Relaxed structures: Pm-3m NdHg(111) on Fm-3m HfO2(111)

3 cells of NdHg(111) on 7 of HfO2(111), with [11-2] along [2-31]; the film is strained by +1.3% and +1.3% in the plane and −0.9% along its normal. The learned potential PET-MAD placed the film on the substrate, for up to three pairs of terminations. DFT then relaxed up to 6 Å on each side of the interface, with the rest of the substrate held and the rest of the film rigid, and the same atoms of each slab alone.

The interface (49 Hf, 18 Hg, 18 Nd and 98 O atoms), relaxed in r2SCAN+rVV10:
183
Lattice="-1.7812 9.2553 0 -7.1247 -6.1702 0 0 0 48" pbc="T T F"
O -7.123 -4.114 7.073
O -5.342 -1.029 7.073
O -1.779 -1.029 7.073
O -7.123 2.056 7.073
O -3.56 2.056 7.073
O -5.342 5.142 7.073
O -1.779 5.141 7.073
Hf -5.346 -3.091 7.871
Hf -7.128 -0.006 7.871
Hf -3.565 -0.006 7.871
Hf -5.346 3.079 7.871
Hf -1.784 3.079 7.871
Hf -3.565 6.164 7.871
Hf -1.784 9.249 7.871
O -7.124 -2.058 8.604
O -3.561 -2.058 8.604
O -5.343 1.027 8.604
O -1.78 1.027 8.604
O -7.124 4.112 8.604
O -3.561 4.112 8.604
O -1.78 7.197 8.604
O -5.343 -3.087 10.005
O -7.125 -0.002 10.005
O -3.562 -0.002 10.005
O -5.343 3.083 10.005
O -1.781 3.083 10.005
O -3.562 6.168 10.005
O -1.781 9.254 10.005
Hf -7.131 -2.059 10.747
Hf -3.568 -2.059 10.747
Hf -5.35 1.026 10.747
Hf -1.787 1.026 10.747
Hf -7.131 4.111 10.747
Hf -3.568 4.111 10.747
Hf -1.787 7.197 10.747
O -7.125 -4.115 11.475
O -5.344 -1.03 11.475
O -1.781 -1.03 11.475
O -7.125 2.055 11.475
O -3.563 2.055 11.475
O -5.344 5.14 11.475
O -1.782 5.14 11.475
O -7.125 -2.057 12.943
O -3.562 -2.057 12.943
O -5.343 1.028 12.943
O -1.781 1.028 12.943
O -7.125 4.114 12.943
O -3.562 4.114 12.943
O -1.781 7.199 12.943
Hf -7.125 -4.114 13.67
Hf -5.343 -1.028 13.67
Hf -1.781 -1.028 13.67
Hf -7.125 2.057 13.67
Hf -3.562 2.057 13.67
Hf -5.343 5.142 13.67
Hf -1.781 5.142 13.67
O -5.343 -3.085 14.397
O -7.125 0 14.397
O -3.562 0 14.397
O 0 0 14.397
O -5.343 3.085 14.397
O -1.781 3.085 14.397
O -3.562 6.17 14.397
O -7.125 -4.114 15.851
O -5.343 -1.028 15.851
O -1.781 -1.028 15.851
O -7.125 2.057 15.851
O -3.562 2.057 15.851
O -5.343 5.142 15.851
O -1.781 5.142 15.851
Hf -5.343 -3.085 16.578
Hf -7.125 0 16.578
Hf -3.562 0 16.578
Hf 0 0 16.578
Hf -5.343 3.085 16.578
Hf -1.781 3.085 16.578
Hf -3.562 6.17 16.578
O -7.125 -2.057 17.306
O -3.562 -2.057 17.306
O -5.343 1.028 17.306
O -1.781 1.028 17.306
O -7.125 4.114 17.306
O -3.562 4.114 17.306
O -1.781 7.199 17.306
O -5.343 -3.085 18.76
O -7.125 0 18.76
O -3.562 0 18.76
O 0 0 18.76
O -5.343 3.085 18.76
O -1.781 3.085 18.76
O -3.562 6.17 18.76
Hf -7.125 -2.057 19.487
Hf -3.562 -2.057 19.487
Hf -5.343 1.028 19.487
Hf -1.781 1.028 19.487
Hf -7.125 4.114 19.487
Hf -3.562 4.114 19.487
Hf -1.781 7.199 19.487
O -7.125 -4.114 20.214
O -5.343 -1.028 20.214
O -1.781 -1.028 20.214
O -7.125 2.057 20.214
O -3.562 2.057 20.214
O -5.343 5.142 20.214
O -1.781 5.142 20.214
O -7.018 4.118 21.631
O -3.661 -2.096 21.717
O -7.124 -1.99 21.658
O -5.285 0.989 21.66
O -1.881 1.029 21.677
O -1.774 7.151 21.7
O -3.559 4.067 21.789
Hf -7.14 -4.149 22.314
Hf -5.385 -1.02 22.435
Hf -1.778 5.138 22.378
Hf -5.372 5.174 22.388
Hf -1.706 -0.994 22.489
Hf -3.572 2.008 22.476
Hf -7.165 2.101 22.457
O -7.094 -6.085 22.906
O -3.604 6.217 23.12
O -5.503 -3.222 23.23
O -3.617 -0.079 23.241
O -7.059 0.124 23.204
O -1.598 3.029 23.219
O -5.38 2.901 23.271
O -1.774 5.165 24.431
O -5.38 5.068 24.476
O -1.581 -0.967 24.575
O -5.536 -1.218 24.685
O -3.381 2.037 24.66
O -7.365 2.189 24.829
Hf -3.58 6.19 25.228
O -7.186 -4.194 25.299
Hf -5.233 -3.25 25.34
Hf -3.628 -0.111 25.313
Hf -7.157 0.085 25.325
Hf -1.76 3.292 25.345
Hf -5.285 3.015 25.355
O -5.325 0.995 25.929
O -3.51 -2.13 25.962
Hf -0.108 -0.088 26.073
O -3.55 4.225 26.055
O -1.94 6.933 26.295
O -6.683 4.191 26.42
O -7.634 -1.624 26.458
O -2.107 0.448 26.552
Nd -1.562 5.477 28.369
Nd -6.29 4.373 28.703
Nd -2.721 0.202 28.767
Hg -8.633 2.454 29.124
Hg -5.281 -1.836 29.424
Hg -3.47 3.17 29.564
Nd -5.982 1.079 30.539
Nd -0.466 2.356 30.586
Nd -4.109 6.378 30.828
Hg -1.117 5.277 31.688
Hg -2.917 0.281 31.85
Hg -6.534 4.199 31.829
Nd -1.74 8.401 32.636
Nd -5.294 -1.887 32.834
Nd -3.547 3.231 32.823
Hg -5.926 1.189 33.858
Hg -0.582 2.217 33.858
Hg -4.145 6.33 33.858
Nd -2.957 0.16 34.946
Nd -6.52 4.274 34.946
Nd -1.176 5.302 34.946
Hg -5.332 -1.896 36.153
Hg -3.551 3.246 36.153
Hg -1.77 8.387 36.153
Nd -5.921 1.192 37.192
Nd -0.577 2.22 37.192
Nd -4.139 6.334 37.192
Hg -2.948 0.16 38.438
Hg -6.511 4.274 38.438
Hg -1.167 5.302 38.438
Nd -5.322 -1.895 39.495
Nd -3.541 3.246 39.495
Nd -1.76 8.388 39.495
Hg -5.917 1.189 40.374
Hg -0.573 2.217 40.374
Hg -4.136 6.331 40.374

The strained slab of Pm-3m NdHg(111) alone (18 Hg and 18 Nd atoms), relaxed in r2SCAN+rVV10:
36
Lattice="-1.7812 9.2553 0 -7.1247 -6.1702 0 0 0 25.6" pbc="T T F"
Nd -2.938 -0.126 7.148
Nd -1.177 5.023 7.147
Nd -6.506 4.003 7.152
Hg -3.526 2.953 7.847
Hg -5.32 -2.174 7.854
Hg -1.741 8.11 7.856
Nd -5.915 0.912 9.113
Nd -0.574 1.943 9.105
Nd -4.136 6.051 9.121
Hg -2.959 -0.112 10.21
Hg -6.516 3.996 10.213
Hg -1.17 5.032 10.21
Nd -3.55 2.975 11.249
Nd -5.334 -2.169 11.252
Nd -1.773 8.118 11.252
Hg -5.937 0.924 12.31
Hg -0.594 1.952 12.31
Hg -4.156 6.066 12.31
Nd -2.969 -0.104 13.397
Nd -6.531 4.009 13.397
Nd -1.187 5.037 13.397
Hg -5.343 -2.161 14.605
Hg -3.562 2.981 14.605
Hg -1.781 8.123 14.605
Nd -5.932 0.927 15.643
Nd -0.589 1.956 15.643
Nd -4.151 6.069 15.643
Hg -2.96 -0.104 16.89
Hg -6.522 4.009 16.89
Hg -1.178 5.038 16.89
Nd -5.333 -2.16 17.946
Nd -3.552 2.982 17.946
Nd -1.771 8.124 17.946
Hg -5.928 0.924 18.825
Hg -0.585 1.953 18.825
Hg -4.147 6.066 18.825

The interface (49 Hf, 18 Hg, 18 Nd and 98 O atoms), relaxed in r2SCAN+rVV10:
183
Lattice="-1.7812 9.2553 0 -7.1247 -6.1702 0 0 0 48" pbc="T T F"
O -7.123 -4.114 7.315
O -5.342 -1.029 7.315
O -1.779 -1.029 7.315
O -7.123 2.056 7.315
O -3.56 2.056 7.315
O -5.342 5.142 7.315
O -1.779 5.141 7.315
Hf -5.346 -3.091 8.114
Hf -7.128 -0.006 8.114
Hf -3.565 -0.006 8.114
Hf -5.346 3.079 8.114
Hf -1.784 3.079 8.114
Hf -3.565 6.164 8.114
Hf -1.784 9.249 8.114
O -7.124 -2.058 8.846
O -3.561 -2.058 8.846
O -5.343 1.027 8.846
O -1.78 1.027 8.846
O -7.124 4.112 8.846
O -3.561 4.112 8.846
O -1.78 7.197 8.846
O -5.343 -3.087 10.248
O -7.125 -0.002 10.248
O -3.562 -0.002 10.248
O -5.343 3.083 10.248
O -1.781 3.083 10.248
O -3.562 6.168 10.248
O -1.781 9.254 10.248
Hf -7.131 -2.059 10.99
Hf -3.568 -2.059 10.99
Hf -5.35 1.026 10.99
Hf -1.787 1.026 10.99
Hf -7.131 4.111 10.99
Hf -3.568 4.111 10.99
Hf -1.787 7.197 10.99
O -7.125 -4.115 11.718
O -5.344 -1.03 11.718
O -1.781 -1.03 11.718
O -7.125 2.055 11.718
O -3.563 2.055 11.718
O -5.344 5.14 11.718
O -1.782 5.14 11.718
O -7.125 -2.057 13.185
O -3.562 -2.057 13.185
O -5.343 1.028 13.185
O -1.781 1.028 13.185
O -7.125 4.114 13.185
O -3.562 4.114 13.185
O -1.781 7.199 13.185
Hf -7.125 -4.114 13.912
Hf -5.343 -1.028 13.912
Hf -1.781 -1.028 13.912
Hf -7.125 2.057 13.912
Hf -3.562 2.057 13.912
Hf -5.343 5.142 13.912
Hf -1.781 5.142 13.912
O -5.343 -3.085 14.639
O -7.125 0 14.639
O -3.562 0 14.639
O 0 0 14.639
O -5.343 3.085 14.639
O -1.781 3.085 14.639
O -3.562 6.17 14.639
O -7.125 -4.114 16.094
O -5.343 -1.028 16.094
O -1.781 -1.028 16.094
O -7.125 2.057 16.094
O -3.562 2.057 16.094
O -5.343 5.142 16.094
O -1.781 5.142 16.094
Hf -5.343 -3.085 16.821
Hf -7.125 0 16.821
Hf -3.562 0 16.821
Hf 0 0 16.821
Hf -5.343 3.085 16.821
Hf -1.781 3.085 16.821
Hf -3.562 6.17 16.821
O -7.125 -2.057 17.548
O -3.562 -2.057 17.548
O -5.343 1.028 17.548
O -1.781 1.028 17.548
O -7.125 4.114 17.548
O -3.562 4.114 17.548
O -1.781 7.199 17.548
O -5.343 -3.085 19.002
O -7.125 0 19.002
O -3.562 0 19.002
O 0 0 19.002
O -5.343 3.085 19.002
O -1.781 3.085 19.002
O -3.562 6.17 19.002
Hf -7.125 -2.057 19.73
Hf -3.562 -2.057 19.73
Hf -5.343 1.028 19.73
Hf -1.781 1.028 19.73
Hf -7.125 4.114 19.73
Hf -3.562 4.114 19.73
Hf -1.781 7.199 19.73
O -7.125 -4.114 20.457
O -5.343 -1.028 20.457
O -1.781 -1.028 20.457
O -7.125 2.057 20.457
O -3.562 2.057 20.457
O -5.343 5.142 20.457
O -1.781 5.142 20.457
O -5.4 0.98 21.9
O -1.711 1.006 21.899
O -3.579 4.186 21.9
O -1.779 7.199 21.888
O -7.152 -2.06 21.972
O -3.552 -2.034 21.973
O -7.108 4.091 21.974
Hf -7.15 -4.097 22.63
Hf -5.317 -1.014 22.631
Hf -3.562 2.056 22.576
Hf -5.346 5.113 22.627
Hf -1.758 -0.987 22.719
Hf -7.105 2.014 22.718
Hf -1.827 5.143 22.717
O -5.345 -3.085 23.363
O -3.553 0.15 23.403
O -5.216 3.001 23.41
O -1.917 3.018 23.405
O -7.267 0.002 23.472
O -8.839 2.959 23.471
O -3.484 6.293 23.47
O -7.202 -4.159 24.688
O -5.342 -0.939 24.689
O -5.263 5.099 24.684
O -1.867 -0.804 24.97
O -6.891 2.018 24.967
O -1.932 4.955 24.968
Hf -5.343 -3.084 25.435
O -3.561 2.055 25.482
Hf -7.212 -0.063 25.598
Hf -8.809 3.041 25.598
Hf -3.575 6.275 25.592
Hf -3.778 -0.07 25.692
Hf -1.611 2.933 25.685
Hf -5.297 3.308 25.678
O -6.984 -2.127 26.194
O -3.689 -2.145 26.195
O -7.132 4.268 26.188
O -1.784 7.197 26.175
O -5.549 0.4 26.753
O -1.127 1.169 26.757
O -4.011 4.605 26.753
Hg -2.991 -1.35 28.53
Hg -6.814 3.261 28.52
Hg -0.906 4.284 28.522
Nd -5.695 0.295 29.054
Nd -0.973 1.102 29.06
Nd -4.027 4.789 29.054
Hg -5.348 -3.083 30.036
Hg -1.792 7.216 30.213
Hg -3.576 2.066 30.6
Nd -2.966 -1.234 31.48
Nd -6.719 3.198 31.472
Nd -1.018 4.231 31.471
Hg -5.882 0.099 32.504
Hg -0.688 1.046 32.515
Hg -4.13 5.043 32.5
Nd -5.339 -3.081 33.593
Nd -3.558 2.061 33.593
Nd -1.777 7.202 33.593
Hg -2.964 -1.025 34.681
Hg -6.526 3.089 34.681
Hg -1.183 4.117 34.681
Nd -5.939 0.002 35.847
Nd -0.595 1.03 35.847
Nd -4.158 5.144 35.847
Hg -5.338 -3.082 37.019
Hg -3.557 2.059 37.019
Hg -1.776 7.201 37.019
Nd -2.962 -1.028 38.106
Nd -6.525 3.085 38.106
Nd -1.181 4.114 38.106
Hg -5.933 -0.007 39.351
Hg -0.589 1.022 39.351
Hg -4.152 5.135 39.351
Nd -5.339 -3.092 40.223
Nd -3.558 2.05 40.223
Nd -1.776 7.192 40.223

The strained slab of Pm-3m NdHg(111) alone (18 Hg and 18 Nd atoms), relaxed in r2SCAN+rVV10:
36
Lattice="-1.7812 9.2553 0 -7.1247 -6.1702 0 0 0 25.6" pbc="T T F"
Hg -2.94 -1.046 7.025
Hg -6.502 3.067 7.025
Hg -1.159 4.096 7.025
Nd -5.924 -0.012 7.914
Nd -0.58 1.016 7.914
Nd -4.143 5.129 7.914
Hg -5.335 -3.096 8.866
Hg -3.554 2.046 8.866
Hg -1.772 7.188 8.866
Nd -2.961 -1.038 10.093
Nd -6.523 3.076 10.093
Nd -1.18 4.104 10.093
Hg -5.93 -0.009 11.117
Hg -0.586 1.02 11.117
Hg -4.149 5.133 11.117
Nd -5.336 -3.094 12.187
Nd -3.555 2.048 12.187
Nd -1.774 7.189 12.187
Hg -2.961 -1.038 13.274
Hg -6.524 3.076 13.274
Hg -1.18 4.104 13.274
Nd -5.936 -0.011 14.44
Nd -0.593 1.017 14.44
Nd -4.155 5.131 14.44
Hg -5.335 -3.095 15.612
Hg -3.554 2.047 15.612
Hg -1.773 7.188 15.612
Nd -2.96 -1.041 16.699
Nd -6.522 3.072 16.699
Nd -1.179 4.101 16.699
Hg -5.93 -0.02 17.945
Hg -0.587 1.009 17.945
Hg -4.149 5.122 17.945
Nd -5.336 -3.105 18.816
Nd -3.555 2.037 18.816
Nd -1.774 7.179 18.816
